Relaxed point defects in PLa2Te2K (P-3m1)

Each is one defect in a periodic cell, named by the atoms that it adds and removes. Nearby atoms may have rearranged, and its site needn't be the most stable one. Unless it was free, the lattice is the bulk crystal's, which may come from another functional.

K in place of one Te atom (K10La18P9Te17, charge +3), loosely relaxed in r2SCAN+rVV10:
54
Lattice="-13.4914 0 0 -6.7457 -11.6839 0 -6.7457 3.8946 11.7268" pbc="T T T"
P -13.515 -7.811 0
P -8.964 -7.804 0.003
La -15.638 -9.031 1.477
La -6.847 -9.027 1.477
La -11.241 -1.41 1.473
La -4.494 -5.193 1.642
La -6.741 -1.3 1.638
La -2.243 -1.297 1.638
La -11.235 -9.118 1.68
La -13.517 -5.175 1.687
La -8.969 -5.173 1.691
Te -13.585 -10.361 3.497
Te -8.896 -10.358 3.501
Te -15.761 -6.585 3.495
Te -6.719 -6.581 3.498
Te -11.242 -6.487 3.467
Te -4.491 -2.591 3.52
Te -13.413 -2.523 3.495
Te -9.065 -2.515 3.497
K -11.253 1.268 5.689
K -13.448 -7.766 5.809
K -9.029 -7.762 5.811
K -15.722 -3.906 5.81
K -11.236 -3.942 5.811
K -6.757 -3.902 5.809
K -4.496 0.02 5.812
K -17.986 -7.225 5.926
K -14.007 -0.296 5.927
K -8.484 -0.287 5.929
Te -11.243 -1.261 8.018
Te -13.457 2.567 8.019
Te -9.025 2.567 8.019
Te -22.462 -5.183 8.135
Te -13.507 -5.183 8.132
Te -17.983 2.572 8.132
Te -17.983 -5.055 8.252
Te -20.118 -1.372 8.268
Te -15.857 -1.377 8.27
La -24.733 -6.489 9.947
La -20.218 -6.507 9.958
La -15.756 -6.504 9.956
La -22.501 -2.57 9.962
La -13.476 -2.569 9.959
La -20.255 1.304 9.963
La -15.718 1.302 9.964
La -11.244 1.299 10.026
La -17.991 -2.594 10.182
P -22.495 -7.779 11.688
P -17.983 -7.792 11.671
P -13.473 -7.774 11.694
P -11.241 -3.92 11.702
P -17.984 0.033 11.722
P -13.489 -0.001 11.676
P -8.993 0.003 11.672

K in place of one La atom (K10La17P9Te18, charge -2), relaxed in r2SCAN+rVV10:
54
Lattice="-13.4914 0 0 -6.7457 -11.6839 0 -6.7457 3.8946 11.7268" pbc="T T T"
La -13.489 -5.197 1.649
La -15.777 -9.087 1.697
La -11.205 -9.087 1.695
La -8.982 -5.235 1.694
La -4.508 -5.234 1.693
La -11.267 -1.27 1.695
La -6.747 -1.305 1.697
La -2.224 -1.277 1.695
K -6.746 -9.087 1.755
Te -13.491 -10.375 3.531
Te -9.003 -2.6 3.535
Te -4.493 -2.599 3.537
Te -17.871 -10.455 3.611
Te -9.116 -10.457 3.608
Te -15.723 -6.479 3.565
Te -11.265 -6.479 3.563
Te -6.746 -6.344 3.608
Te -13.492 -2.616 3.565
K -22.457 -7.807 5.816
K -18.022 -7.808 5.818
K -13.492 0.036 5.818
K -13.494 -7.802 5.873
K -15.752 -3.888 5.873
K -11.233 -3.888 5.873
K -6.746 -3.875 5.877
K -8.975 -0.009 5.876
K -4.517 -0.009 5.875
Te -20.239 -1.298 8.13
Te -22.494 -5.232 8.166
Te -17.979 -5.232 8.167
Te -13.494 -5.192 8.193
Te -15.706 -1.288 8.165
Te -11.277 -1.288 8.165
Te -17.964 2.618 8.163
Te -13.495 2.597 8.188
Te -9.021 2.62 8.166
La -22.497 -2.6 10.024
La -17.982 -2.599 10.023
La -20.239 1.311 10.026
La -15.75 1.299 10.05
La -11.238 1.297 10.048
La -24.761 -6.476 10.106
La -20.238 -6.48 10.051
La -15.716 -6.476 10.109
La -13.491 -2.62 10.11
P -24.612 -3.821 11.638
P -15.866 -3.82 11.636
P -20.239 3.75 11.639
P -20.242 -3.892 11.719
P -17.991 0.002 11.719
P -13.494 0.007 11.723
P -8.997 0.002 11.722
P -15.738 3.895 11.724
P -11.25 3.893 11.724

La in place of one P atom (K9La19P8Te18, charge +2, atomic moments summing to 0.8 μB), loosely relaxed in r2SCAN+rVV10:
54
Lattice="-13.4914 0 0 -6.7457 -11.6839 0 -6.7457 3.8946 11.7268" pbc="T T T"
P -15.693 -11.657 0.022
P -11.291 -11.661 0.021
P -13.493 -7.788 0.035
P -17.941 -7.745 0.028
P -9.042 -7.749 0.024
P -11.218 -3.951 0.029
P -15.77 -3.949 0.035
P -6.749 -3.888 0.024
La -6.741 -9 1.67
La -8.99 -5.2 1.715
La -4.49 -5.203 1.71
La -11.157 -1.351 1.683
La -2.323 -1.352 1.677
La -6.744 -1.301 1.716
La -15.713 -9.065 1.782
La -11.266 -9.068 1.782
La -13.493 -5.226 1.76
Te -18.039 -10.409 3.489
Te -8.944 -10.413 3.489
Te -13.492 -2.532 3.482
Te -13.491 -10.41 3.614
Te -15.755 -6.47 3.63
Te -11.225 -6.466 3.62
Te -6.746 -6.523 3.558
Te -9.01 -2.58 3.566
Te -4.479 -2.577 3.56
K -6.743 -3.909 5.716
K -13.486 -7.799 5.824
K -22.476 -7.835 5.873
K -18 -7.832 5.871
K -15.71 -3.851 5.867
K -11.279 -3.852 5.869
K -17.941 0.012 5.873
K -13.491 0.006 5.878
K -9.043 0.014 5.87
Te -20.24 -1.458 8.045
Te -22.356 -5.113 8.07
Te -18.117 -5.116 8.072
Te -15.736 -1.298 8.212
Te -11.249 -1.298 8.211
Te -13.491 2.603 8.207
Te -13.496 -5.261 8.259
Te -18.03 2.613 8.286
Te -8.95 2.617 8.278
La -16.128 -6.253 10.017
La -24.353 -6.25 10.017
La -20.243 0.826 10.01
La -13.488 -7.814 10.101
La -20.236 -6.486 10.085
La -22.481 -2.586 10.09
La -17.995 -2.59 10.087
La -13.489 -2.579 10.082
La -15.713 1.291 10.078
La -11.269 1.287 10.075

La in place of one P atom (K9La19P8Te18, charge +4, atomic moments summing to 0.7 μB), loosely relaxed in r2SCAN+rVV10:
54
Lattice="-13.4914 0 0 -6.7457 -11.6839 0 -6.7457 3.8946 11.7268" pbc="T T T"
La -15.689 -9.061 1.611
La -11.295 -9.06 1.617
La -13.492 -5.248 1.618
La -8.995 -5.199 1.612
La -4.5 -5.193 1.612
La -6.74 -1.3 1.607
La -10.745 -1.598 1.683
La -2.742 -1.61 1.716
La -6.732 -8.51 1.76
La -13.51 0.029 1.781
Te -18.018 -10.434 3.409
Te -8.972 -10.415 3.42
Te -13.477 -2.526 3.411
Te -13.495 -10.398 3.49
Te -15.74 -6.493 3.484
Te -11.239 -6.485 3.486
Te -6.74 -6.279 3.703
Te -8.845 -2.675 3.67
Te -4.661 -2.693 3.678
K -17.919 -7.805 5.844
K -13.486 -7.795 5.818
K -9.06 -7.797 5.849
K -15.693 -3.948 5.841
K -11.28 -3.95 5.849
K -13.497 0.003 5.907
K -8.968 0.06 5.853
K -4.524 0.058 5.851
K -20.249 -3.868 6.035
Te -17.977 -5.205 8.131
Te -15.763 -1.33 8.085
Te -11.218 -1.322 8.077
Te -13.484 2.63 8.085
Te -13.488 -5.26 8.215
Te -22.5 -5.21 8.153
Te -20.234 -1.268 8.168
Te -18.047 2.627 8.233
Te -8.932 2.627 8.226
La -13.486 -2.566 9.913
La -15.707 1.275 9.891
La -11.273 1.271 9.9
La -20.239 -6.486 9.973
La -24.656 -6.422 9.996
La -15.842 -6.416 9.954
La -22.502 -2.588 9.975
La -17.983 -2.591 9.976
La -20.245 1.214 10.022
P -20.232 -3.901 11.662
P -15.719 -3.878 11.702
P -11.243 -3.851 11.701
P -17.943 -0.035 11.689
P -13.494 -0.004 11.672
P -9.037 -0.038 11.693
P -15.706 3.867 11.687
P -11.24 3.87 11.692

La in place of one P atom (K9La19P8Te18, charge +6), loosely relaxed in r2SCAN+rVV10:
54
Lattice="-13.4914 0 0 -6.7457 -11.6839 0 -6.7457 3.8946 11.7268" pbc="T T T"
P -11.267 -11.655 0
P -17.984 -7.818 0
P -13.496 -7.782 0.001
P -9.011 -7.804 0.009
P -6.749 -3.892 0.038
La -8.998 -5.198 1.722
La -4.488 -5.201 1.709
La -6.746 -1.305 1.726
La -15.71 -9.077 1.79
La -11.281 -9.071 1.799
La -6.748 -8.845 1.807
La -13.491 -5.221 1.79
La -11.017 -1.421 1.789
La -2.468 -1.415 1.776
Te -18.079 -10.437 3.423
Te -8.914 -10.435 3.421
Te -13.495 -2.471 3.401
Te -13.5 -10.43 3.616
Te -15.772 -6.469 3.602
Te -11.217 -6.463 3.61
Te -6.739 -6.442 3.608
Te -8.967 -2.621 3.621
Te -4.518 -2.625 3.603
K -6.73 -3.892 5.65
K -13.497 -7.796 5.817
K -22.486 -7.872 5.855
K -17.98 -7.881 5.858
K -15.648 -3.846 5.851
K -11.334 -3.841 5.856
K -17.914 0.031 5.858
K -13.497 0.003 5.877
K -9.077 0.038 5.866
Te -22.259 -5.045 7.943
Te -18.192 -5.063 7.95
Te -20.241 -1.577 7.964
Te -15.751 -1.307 8.214
Te -11.247 -1.301 8.222
Te -13.492 2.616 8.202
Te -13.485 -5.369 8.425
Te -18.132 2.682 8.429
Te -8.838 2.683 8.447
La -24.127 -6.15 9.905
La -16.327 -6.155 9.925
La -20.233 0.609 9.91
La -20.238 -6.488 10.086
La -22.498 -2.594 10.099
La -17.98 -2.595 10.101
La -13.497 -2.549 10.085
La -15.681 1.266 10.08
La -11.301 1.272 10.08
La -13.471 -7.78 10.247
P -22.477 -7.767 11.722
P -22.469 0 11.72
P -18.004 0.002 11.723

La in place of one P atom (K9La19P8Te18, charge +3, atomic moments summing to 1.2 μB), relaxed in r2SCAN+rVV10:
54
Lattice="-13.4914 0 0 -6.7457 -11.6839 0 -6.7457 3.8946 11.7268" pbc="T T T"
La -15.7 -9.07 1.614
La -11.28 -9.07 1.614
La -13.489 -5.237 1.616
La -8.991 -5.198 1.61
La -4.494 -5.196 1.614
La -6.742 -1.308 1.61
La -13.506 0.024 1.648
La -6.746 -8.568 1.699
La -10.795 -1.56 1.724
La -2.694 -1.564 1.713
Te -18.036 -10.411 3.409
Te -8.955 -10.407 3.421
Te -13.491 -2.533 3.402
Te -13.491 -10.394 3.494
Te -15.732 -6.493 3.491
Te -11.241 -6.49 3.492
Te -6.743 -6.304 3.666
Te -8.831 -2.692 3.67
Te -4.657 -2.692 3.669
K -17.931 -7.803 5.843
K -13.488 -7.795 5.828
K -9.049 -7.797 5.845
K -15.696 -3.94 5.844
K -11.283 -3.94 5.844
K -8.979 0.054 5.845
K -4.512 0.054 5.846
K -13.491 0.002 5.884
K -20.236 -3.894 6.026
Te -17.971 -5.205 8.149
Te -15.759 -1.316 8.09
Te -11.222 -1.315 8.086
Te -13.49 2.62 8.092
Te -13.487 -5.266 8.236
Te -22.5 -5.206 8.152
Te -20.234 -1.277 8.153
Te -18.042 2.627 8.231
Te -8.936 2.626 8.232
La -13.491 -2.557 9.928
La -15.714 1.282 9.931
La -11.273 1.282 9.929
La -20.237 -6.487 9.986
La -24.63 -6.428 10.019
La -15.846 -6.428 10.012
La -22.491 -2.589 9.986
La -17.987 -2.592 9.985
La -20.239 1.187 10.018
P -20.235 -3.896 11.674
P -15.749 -3.843 11.688
P -11.232 -3.84 11.689
P -17.946 -0.026 11.692
P -13.488 -0.006 11.675
P -9.033 -0.033 11.69
P -15.692 3.865 11.693
P -11.289 3.867 11.691

La in place of one P atom (K9La19P8Te18, charge +1, atomic moments summing to 0.3 μB), loosely relaxed in r2SCAN+rVV10:
54
Lattice="-13.4914 0 0 -6.7457 -11.6839 0 -6.7457 3.8946 11.7268" pbc="T T T"
P -15.661 -11.665 0.045
P -11.294 -11.658 0.024
P -13.496 -7.784 0.036
P -9.035 -7.759 0.024
P -17.953 -7.744 0.037
P -15.773 -3.953 0.041
P -11.206 -3.962 0.046
P -6.742 -3.893 0.014
La -6.737 -9.008 1.659
La -8.995 -5.194 1.704
La -4.49 -5.201 1.7
La -11.172 -1.337 1.663
La -6.746 -1.303 1.706
La -2.326 -1.346 1.663
La -15.718 -9.069 1.764
La -11.26 -9.071 1.766
La -13.494 -5.227 1.756
Te -18.033 -10.41 3.498
Te -8.948 -10.411 3.491
Te -13.493 -2.533 3.484
Te -13.488 -10.402 3.607
Te -15.753 -6.473 3.627
Te -11.226 -6.47 3.617
Te -6.745 -6.523 3.558
Te -9.012 -2.581 3.563
Te -4.479 -2.586 3.563
K -6.752 -3.902 5.737
K -13.488 -7.792 5.827
K -22.478 -7.834 5.871
K -17.997 -7.831 5.875
K -15.706 -3.857 5.874
K -11.275 -3.861 5.872
K -17.95 0.004 5.87
K -13.497 0.009 5.874
K -9.031 0.015 5.872
Te -22.377 -5.129 8.073
Te -18.11 -5.119 8.083
Te -20.239 -1.437 8.067
Te -15.738 -1.293 8.212
Te -11.254 -1.294 8.2
Te -18.027 2.604 8.226
Te -13.496 2.599 8.212
Te -13.484 -5.253 8.272
Te -8.944 2.61 8.259
La -24.386 -6.292 10.043
La -16.096 -6.275 10.009
La -13.461 -7.829 10.121
La -20.252 -6.478 10.087
La -22.485 -2.587 10.078
La -18 -2.575 10.086
La -13.491 -2.578 10.076
La -20.232 0.883 10.057
La -15.748 1.308 10.083
La -11.254 1.298 10.074

La in place of one P atom (K9La19P8Te18, charge +5, atomic moments summing to 0.3 μB), relaxed in r2SCAN+rVV10:
54
Lattice="-13.4914 0 0 -6.7457 -11.6839 0 -6.7457 3.8946 11.7268" pbc="T T T"
P -15.721 -11.658 0.014
P -11.269 -11.655 0.016
P -17.964 -7.789 0.014
P -13.494 -7.782 0.036
P -9.022 -7.785 0.02
P -15.728 -3.92 0.009
P -11.256 -3.915 0.012
P -6.748 -3.889 0.056
La -6.744 -8.967 1.75
La -8.994 -5.196 1.742
La -4.493 -5.198 1.742
La -11.126 -1.366 1.749
La -2.356 -1.36 1.739
La -6.745 -1.302 1.744
La -15.704 -9.072 1.813
La -11.278 -9.072 1.818
La -13.491 -5.232 1.814
Te -18.048 -10.417 3.49
Te -8.937 -10.418 3.491
Te -13.494 -2.519 3.483
Te -13.496 -10.429 3.628
Te -15.78 -6.465 3.623
Te -11.207 -6.463 3.624
Te -6.747 -6.503 3.56
Te -9.005 -2.589 3.568
Te -4.484 -2.586 3.558
K -6.739 -3.899 5.651
K -13.495 -7.787 5.766
K -22.445 -7.849 5.852
K -18.027 -7.849 5.856
K -15.707 -3.826 5.854
K -11.278 -3.827 5.857
K -17.917 -0.007 5.856
K -13.494 0.002 5.904
K -9.067 -0.004 5.86
Te -22.291 -5.088 8.006
Te -18.173 -5.089 8.009
Te -20.235 -1.533 8.009
Te -15.747 -1.303 8.238
Te -11.244 -1.299 8.243
Te -13.491 2.608 8.232
Te -13.492 -5.22 8.291
Te -18.008 2.612 8.287
Te -8.972 2.617 8.294
La -13.485 -7.791 9.755
La -24.181 -6.172 10.005
La -16.282 -6.174 10.008
La -20.237 0.656 10.002
La -20.235 -6.49 10.114
La -22.491 -2.596 10.114
La -17.983 -2.595 10.116
La -13.492 -2.525 10.119
La -15.675 1.264 10.118
La -11.307 1.265 10.117

La in place of one Te atom (K9La19P9Te17, charge +1), loosely relaxed in r2SCAN+rVV10:
54
Lattice="-13.4914 0 0 -6.7457 -11.6839 0 -6.7457 3.8946 11.7268" pbc="T T T"
P -11.281 -11.669 0.019
P -8.963 -7.805 0.025
P -6.778 -3.878 0.029
P -2.284 -3.883 0.01
P -9.044 0.029 0.211
La -15.595 -8.801 1.36
La -11.436 -1.512 1.429
La -6.784 -9.068 1.594
La -6.664 -1.35 1.635
La -11.238 -9.068 1.689
La -13.528 -5.177 1.681
La -9.011 -5.195 1.702
La -4.506 -5.194 1.696
La -2.263 -1.307 1.698
La -9.909 0.575 2.926
Te -13.646 -10.337 3.544
Te -8.954 -10.344 3.557
Te -15.795 -6.561 3.588
Te -11.263 -6.478 3.563
Te -6.765 -6.549 3.567
Te -13.523 -2.58 3.598
Te -4.544 -2.573 3.597
Te -9.113 -2.45 3.555
K -13.499 -7.755 5.901
K -9.049 -7.764 5.915
K -18.035 -7.685 5.942
K -15.748 -3.911 5.862
K -11.285 -3.901 5.894
K -6.813 -3.895 5.881
K -13.568 -0.026 5.899
K -4.512 0.061 5.874
K -8.826 -0.104 6.194
Te -11.284 -1.262 8.127
Te -9.051 2.608 8.128
Te -18.004 -5.171 8.155
Te -13.497 -5.194 8.191
Te -20.168 -1.321 8.217
Te -15.745 -1.279 8.152
Te -13.52 2.603 8.185
Te -22.53 -5.191 8.26
Te -18.018 2.635 8.259
La -20.201 -6.458 10.019
La -15.76 -6.481 10.023
La -13.504 -2.588 10.034
La -22.523 -2.526 10.015
La -20.313 1.307 10.031
La -15.763 1.271 10.037
La -11.26 1.307 10.032
La -17.948 -2.604 10.076
La -24.795 -6.455 10.16
P -13.64 -7.78 11.694
P -20.141 -3.84 11.67
P -11.305 -3.772 11.686
P -18.001 -0.071 11.696

La in place of one Te atom (K9La19P9Te17, charge +3, atomic moments summing to 1 μB), loosely relaxed in r2SCAN+rVV10:
54
Lattice="-13.4914 0 0 -6.7457 -11.6839 0 -6.7457 3.8946 11.7268" pbc="T T T"
P -11.243 -11.649 0.039
P -15.714 -3.911 0.038
P -6.774 -3.916 0.043
P -20.071 -11.601 0.225
P -15.882 -11.609 0.187
P -17.982 -8 0.238
La -15.342 -8.833 1.494
La -7.128 -8.845 1.527
La -11.247 -1.791 1.508
La -11.247 -9.087 1.748
La -6.77 -1.281 1.737
La -2.221 -1.28 1.745
La -13.486 -5.194 1.753
La -8.999 -5.185 1.758
La -4.497 -5.21 1.751
La -17.937 -10.508 1.994
Te -4.497 -2.584 3.54
Te -13.596 -10.363 3.609
Te -8.923 -10.363 3.616
Te -15.753 -6.541 3.607
Te -11.243 -6.49 3.587
Te -6.729 -6.537 3.621
Te -13.455 -2.556 3.613
Te -9.042 -2.526 3.619
K -15.741 -3.889 5.85
K -22.504 -7.772 5.925
K -17.982 -7.757 5.945
K -13.475 -7.77 5.923
K -11.245 -3.915 5.92
K -6.742 -3.879 5.856
K -4.504 0.005 5.851
K -13.52 -0.023 5.952
K -8.959 -0.019 5.984
Te -17.98 -5.221 8.139
Te -15.71 -1.29 8.149
Te -22.448 -5.167 8.223
Te -13.525 -5.168 8.23
Te -20.251 -1.288 8.164
Te -11.248 -1.291 8.228
Te -17.988 2.551 8.219
Te -13.478 2.583 8.214
Te -9 2.594 8.228
La -17.981 -2.589 9.948
La -24.732 -6.488 9.976
La -20.184 -6.485 10.006
La -15.796 -6.477 10.017
La -22.457 -2.54 10.016
La -13.52 -2.542 10.02
La -20.254 1.268 10.028
La -15.721 1.27 10.022
La -11.24 1.308 10.123
P -20.096 -3.833 11.658
P -15.862 -3.833 11.689
P -17.982 -0.165 11.653

La in place of one Te atom (K9La19P9Te17, charge +5), relaxed in r2SCAN+rVV10:
54
Lattice="-13.4914 0 0 -6.7457 -11.6839 0 -6.7457 3.8946 11.7268" pbc="T T T"
P -13.406 -7.738 0.028
P -9.075 -7.736 0.02
P -11.237 -11.622 0.077
P -15.698 -3.859 0.076
P -6.783 -3.854 0.075
P -17.981 -7.774 0.16
P -20.019 -11.564 0.322
P -15.953 -11.549 0.327
La -11.224 -1.948 0.86
La -15.493 -8.822 1.53
La -6.983 -8.806 1.513
La -13.479 -5.201 1.746
La -9.005 -5.186 1.745
La -2.23 -1.233 1.746
La -11.237 -9.075 1.808
La -4.49 -5.133 1.786
La -6.761 -1.228 1.753
La -11.294 0.371 2.638
Te -13.158 -2.258 3.425
Te -9.333 -2.239 3.434
Te -13.659 -10.312 3.628
Te -8.784 -10.316 3.627
Te -15.737 -6.493 3.626
Te -6.748 -6.485 3.622
Te -11.238 -6.438 3.627
Te -4.495 -2.502 3.604
K -15.685 -3.891 5.84
K -6.802 -3.879 5.839
K -17.988 -7.789 5.89
K -4.491 0.106 5.89
K -22.527 -7.755 5.983
K -13.44 -7.756 5.982
K -11.236 -3.873 5.955
K -13.599 -0.031 6.073
K -8.882 -0.013 6.062
Te -17.993 -5.345 8.127
Te -20.226 -1.377 8.146
Te -15.75 -1.387 8.148
Te -11.237 -1.237 8.227
Te -13.454 2.616 8.22
Te -9.022 2.619 8.218
Te -22.457 -5.171 8.276
Te -13.507 -5.169 8.271
Te -17.983 2.571 8.457
La -17.995 -2.774 9.879
La -15.595 1.143 9.922
La -20.38 1.151 9.924
La -22.499 -2.542 10.042
La -13.472 -2.544 10.041
La -20.207 -6.479 10.069
La -15.776 -6.468 10.054
La -24.732 -6.387 10.127
La -11.238 1.331 10.149
P -17.996 -0.465 11.561

La in place of one Te atom (K9La19P9Te17, charge -1), loosely relaxed in r2SCAN+rVV10:
54
Lattice="-13.4914 0 0 -6.7457 -11.6839 0 -6.7457 3.8946 11.7268" pbc="T T T"
P -11.238 -11.672 0.026
P -8.983 -7.795 0.05
P -15.73 -3.897 0.032
P -11.237 -3.89 0.038
P -6.746 -3.899 0.03
P -13.504 -7.798 0.056
La -15.846 -9.181 1.504
La -6.679 -9.142 1.477
La -11.23 -1.164 1.45
La -11.247 -9.114 1.726
La -13.512 -5.167 1.741
La -8.967 -5.164 1.735
La -4.493 -5.234 1.676
La -6.766 -1.279 1.67
La -2.211 -1.277 1.669
La -18.017 -10.447 3.076
Te -4.49 -2.597 3.529
Te -13.602 -10.386 3.577
Te -8.872 -10.377 3.575
Te -15.779 -6.607 3.554
Te -6.694 -6.609 3.564
Te -11.238 -6.483 3.577
Te -13.394 -2.462 3.565
Te -9.078 -2.461 3.565
K -15.716 -3.898 5.826
K -6.76 -3.895 5.833
K -4.497 0.005 5.845
K -22.479 -7.794 5.881
K -13.492 -7.798 5.876
K -11.236 -3.885 5.879
K -17.979 -7.601 6.019
K -13.657 -0.093 6.049
K -8.829 -0.086 6.041
Te -13.451 2.576 8.141
Te -9.021 2.579 8.146
Te -22.477 -5.187 8.162
Te -13.497 -5.187 8.157
Te -17.988 -5.111 8.207
Te -20.177 -1.342 8.226
Te -15.806 -1.347 8.223
Te -11.239 -1.275 8.157
Te -17.985 2.587 8.166
La -24.739 -6.478 10.039
La -20.244 -6.49 10.059
La -15.735 -6.486 10.054
La -22.485 -2.614 10.084
La -13.487 -2.606 10.073
La -20.226 1.309 10.065
La -15.735 1.311 10.061
La -11.237 1.298 10.066
La -17.989 -2.599 10.181
P -22.382 -7.837 11.577
P -13.58 -7.823 11.582
P -11.247 -3.81 11.613

La in place of one Te atom (K9La19P9Te17, charge +2, atomic moments summing to 0.5 μB), relaxed in r2SCAN+rVV10:
54
Lattice="-13.4914 0 0 -6.7457 -11.6839 0 -6.7457 3.8946 11.7268" pbc="T T T"
P -11.286 -11.666 0.019
P -8.985 -7.788 0.023
P -6.786 -3.869 0.028
P -2.274 -3.883 0.015
P -9.054 0.037 0.221
La -15.606 -8.794 1.332
La -11.448 -1.531 1.402
La -6.804 -9.056 1.567
La -6.665 -1.344 1.647
La -11.237 -9.08 1.694
La -13.533 -5.182 1.699
La -9.003 -5.196 1.7
La -4.521 -5.186 1.685
La -2.28 -1.292 1.687
La -9.855 0.539 2.989
Te -13.646 -10.325 3.552
Te -8.941 -10.343 3.55
Te -15.803 -6.581 3.58
Te -6.765 -6.552 3.558
Te -11.264 -6.479 3.551
Te -13.501 -2.553 3.582
Te -4.534 -2.58 3.597
Te -9.118 -2.464 3.558
K -13.484 -7.756 5.907
K -9.05 -7.763 5.908
K -18.054 -7.684 5.943
K -15.75 -3.901 5.875
K -11.278 -3.914 5.901
K -6.812 -3.905 5.879
K -13.587 -0.007 5.92
K -4.501 0.063 5.873
K -8.792 -0.124 6.206
Te -11.281 -1.259 8.12
Te -9.052 2.609 8.121
Te -18.014 -5.177 8.174
Te -13.5 -5.193 8.195
Te -20.15 -1.334 8.227
Te -15.753 -1.268 8.168
Te -13.528 2.61 8.197
Te -22.529 -5.199 8.264
Te -18.009 2.638 8.265
La -20.209 -6.464 10.025
La -15.758 -6.479 10.026
La -17.938 -2.609 10.045
La -13.508 -2.585 10.03
La -22.526 -2.525 10.006
La -20.318 1.304 10.003
La -15.757 1.274 10.039
La -11.26 1.307 10.038
La -24.804 -6.448 10.146
P -13.624 -7.793 11.701
P -20.144 -3.823 11.667
P -11.301 -3.767 11.68
P -18.015 -0.079 11.693

La in place of one Te atom (K9La19P9Te17, charge +4, atomic moments summing to 0.4 μB), loosely relaxed in r2SCAN+rVV10:
54
Lattice="-13.4914 0 0 -6.7457 -11.6839 0 -6.7457 3.8946 11.7268" pbc="T T T"
P -13.443 -7.783 0.037
P -9.036 -7.786 0.043
P -11.24 -11.627 0.068
P -17.988 -7.719 0.143
P -15.706 -3.851 0.06
P -6.772 -3.851 0.058
P -20.07 -11.495 0.317
P -15.902 -11.487 0.32
La -11.234 -1.842 0.69
La -15.549 -8.809 1.629
La -6.929 -8.81 1.638
La -13.445 -5.197 1.725
La -9.034 -5.197 1.725
La -6.76 -1.213 1.746
La -2.233 -1.21 1.749
La -11.242 -9.076 1.799
La -4.492 -5.098 1.8
La -11.246 0.261 2.798
Te -13.177 -2.305 3.361
Te -9.307 -2.303 3.366
Te -13.636 -10.32 3.646
Te -8.85 -10.318 3.649
Te -11.239 -6.456 3.633
Te -15.703 -6.409 3.628
Te -6.776 -6.403 3.633
Te -4.497 -2.466 3.614
K -17.988 -7.858 5.8
K -15.71 -3.887 5.849
K -11.241 -3.875 5.926
K -6.776 -3.875 5.852
K -4.495 0.126 5.927
K -22.527 -7.753 5.986
K -13.44 -7.757 5.982
K -13.58 -0.02 6.035
K -8.903 -0.019 6.035
Te -17.989 -5.382 8.128
Te -20.23 -1.395 8.141
Te -15.74 -1.411 8.133
Te -11.241 -1.246 8.216
Te -13.46 2.612 8.205
Te -9.018 2.614 8.203
Te -22.467 -5.164 8.255
Te -13.504 -5.167 8.25
Te -17.982 2.583 8.532
La -17.988 -2.795 9.916
La -20.405 1.121 9.909
La -15.568 1.098 9.901
La -20.235 -6.485 10.076
La -15.747 -6.477 10.072
La -24.734 -6.333 10.142
La -22.511 -2.557 10.055
La -13.46 -2.562 10.058
La -11.241 1.337 10.132
P -17.979 -0.49 11.581

La in place of one K atom (K8La19P9Te18, charge +2), loosely relaxed in r2SCAN+rVV10:
54
Lattice="-13.4914 0 0 -6.7457 -11.6839 0 -6.7457 3.8946 11.7268" pbc="T T T"
P -13.488 -0.001 0.045
La -15.736 -9.093 1.678
La -11.24 -9.093 1.674
La -6.744 -9.081 1.684
La -13.489 -5.203 1.678
La -8.981 -5.192 1.686
La -4.505 -5.194 1.686
La -11.231 -1.311 1.685
La -6.745 -1.31 1.689
La -2.258 -1.311 1.683
Te -13.487 -10.367 3.511
Te -15.726 -6.499 3.515
Te -11.254 -6.5 3.512
Te -6.745 -6.498 3.544
Te -8.996 -2.595 3.546
Te -4.493 -2.595 3.543
Te -18.048 -10.424 3.694
Te -8.933 -10.424 3.695
Te -13.491 -2.523 3.693
K -13.49 -7.793 5.858
K -17.942 -7.71 5.858
K -9.042 -7.709 5.857
K -15.785 -3.977 5.859
K -11.193 -3.98 5.858
K -6.744 -3.896 5.858
La -13.489 -0.002 5.857
K -8.898 -0.002 5.859
K -4.59 -0.003 5.859
Te -15.678 -1.263 8.025
Te -11.3 -1.265 8.022
Te -13.49 2.519 8.024
Te -22.47 -5.188 8.201
Te -18.002 -5.189 8.201
Te -13.491 -5.19 8.172
Te -20.237 -1.321 8.207
Te -17.983 2.59 8.169
Te -8.998 2.592 8.172
La -24.741 -6.497 10.027
La -20.237 -6.484 10.04
La -15.732 -6.494 10.031
La -22.484 -2.598 10.042
La -17.995 -2.6 10.045
La -13.49 -2.607 10.035
La -20.235 1.309 10.03
La -15.749 1.306 10.033
La -11.231 1.305 10.034
P -20.238 -3.897 11.724
P -15.734 -3.896 11.723
P -11.244 -3.898 11.72
P -17.985 0 11.721
P -13.492 0 11.67
P -8.996 0 11.719
P -15.74 3.891 11.723
P -11.24 3.89 11.724
